Relaxed point defects in AsN23Hf12Li24 (R3)

Each is one defect in a periodic cell, named by the atoms that it adds and removes. Nearby atoms may have rearranged, and its site needn't be the most stable one. Unless it was free, the lattice is the bulk crystal's, which may come from another functional.

One N vacancy (As2Hf24Li48N45), relaxed in r2SCAN:
119
Lattice="5.6606 9.8044 0 0 -19.6087 0 5.6606 3.2681 -11.0722" pbc="T T T"
Hf 7.527 -3.278 -11.065
Hf 10.377 4.919 -11.066
Hf 10.4 8.168 -11.068
Hf 7.554 -9.796 -11.025
Hf 10.374 -1.639 -11.02
Hf 10.376 1.636 -11.021
N 5.655 -13.011 -9.88
N 8.457 -8.193 -9.868
N 5.654 -6.525 -9.857
N 8.44 -4.875 -9.89
N 5.66 -3.263 -9.87
N 8.486 -1.642 -9.857
N 5.663 -0.048 -9.884
N 8.535 1.611 -9.873
N 8.546 4.938 -9.896
N 8.504 8.173 -9.868
N 5.665 -9.802 -9.843
As 5.675 3.297 -9.476
Li 6.614 -11.444 -8.987
Li 6.618 -8.175 -8.968
Li 6.607 -4.897 -8.977
Li 9.417 -3.3 -9.001
Li 6.6 -1.634 -8.979
Li 9.434 0.017 -8.967
Li 9.414 3.262 -8.999
Li 6.759 5.206 -8.988
Li 9.429 6.549 -8.996
Li 9.446 9.802 -8.988
Li 9.149 -6.543 -8.905
Li 6.77 1.403 -8.904
Li 5.575 -12.99 -7.652
Li 5.662 -9.819 -7.655
Li 5.659 -6.558 -7.688
Li 8.518 -1.62 -7.693
Li 8.551 4.861 -7.676
Li 8.459 8.159 -7.675
Li 8.518 -8.211 -7.621
Li 8.536 -4.893 -7.624
Li 5.644 -3.276 -7.65
Li 5.627 0.042 -7.647
Li 8.519 1.666 -7.601
Li 5.656 3.248 -7.313
N 3.789 -13.088 -6.761
N 6.605 -11.445 -6.759
N 3.776 -9.815 -6.763
N 6.603 -8.177 -6.774
N 3.75 -6.567 -6.761
N 6.604 -4.91 -6.77
N 3.756 -3.277 -6.768
N 6.602 -1.629 -6.785
N 3.764 0.017 -6.773
N 3.75 -16.328 -6.668
N 6.628 1.615 -6.671
Hf 7.534 -6.561 -5.574
Hf 4.667 -4.976 -5.633
Hf 7.603 -3.251 -5.642
Hf 4.684 -1.56 -5.634
Hf 7.553 -0.016 -5.575
Hf 4.714 -11.429 -5.54
Hf 7.533 -9.801 -5.54
Hf 4.755 -8.196 -5.538
Hf 4.709 1.627 -5.476
Hf 7.569 6.611 -5.505
Hf 4.619 -14.711 -5.405
Hf 7.603 3.159 -5.401
N 2.873 -11.402 -4.352
N 5.67 -6.601 -4.352
N 2.769 -4.925 -4.377
N 2.874 -14.726 -4.302
N 5.66 -9.804 -4.33
N 2.841 -8.17 -4.289
N 2.764 -1.634 -4.344
N 5.649 0.032 -4.336
N 2.819 1.613 -4.318
N 5.665 3.272 -4.317
N 5.666 6.531 -4.345
As 5.658 -3.275 -3.98
Li 6.614 4.9 -3.47
Li 3.745 -13.017 -3.43
Li 3.786 -9.811 -3.436
Li 6.6 -8.183 -3.439
Li 3.834 -6.523 -3.425
Li 6.754 -5.148 -3.351
Li 6.734 -1.388 -3.359
Li 3.77 -0.029 -3.448
Li 6.566 1.589 -3.392
Li 3.753 3.246 -3.397
Li 6.579 8.194 -3.422
Li 3.5 -3.299 -3.324
Li 2.876 -14.655 -2.08
Li 2.829 -11.453 -2.079
Li 5.656 -9.797 -2.081
Li 2.804 -8.161 -2.131
Li 5.642 -6.524 -2.088
Li 2.82 -4.958 -2.059
Li 2.853 -1.618 -2.085
Li 5.608 -0.007 -2.061
Li 2.842 1.637 -2.136
Li 5.668 3.282 -2.103
Li 5.678 6.504 -2.131
Li 5.663 -3.265 -1.812
N 0.944 -17.967 -1.233
N 0.961 -14.722 -1.167
N 3.776 -13.072 -1.234
N 0.959 -11.415 -1.157
N 3.772 -9.801 -1.224
N 0.94 -8.169 -1.231
N 3.765 -6.519 -1.239
N 0.944 -4.903 -1.227
N 3.745 -3.265 -1.163
N 0.948 -1.63 -1.227
N 3.789 0.002 -1.235
N 3.777 3.275 -1.238
Hf 1.902 -16.305 -0.06
Hf 4.692 -11.51 -0.071
Hf 4.666 -8.104 -0.088
Hf 1.967 0.02 -0.087
Hf 1.868 -9.806 -0.028
Hf 1.907 -3.277 -0.026
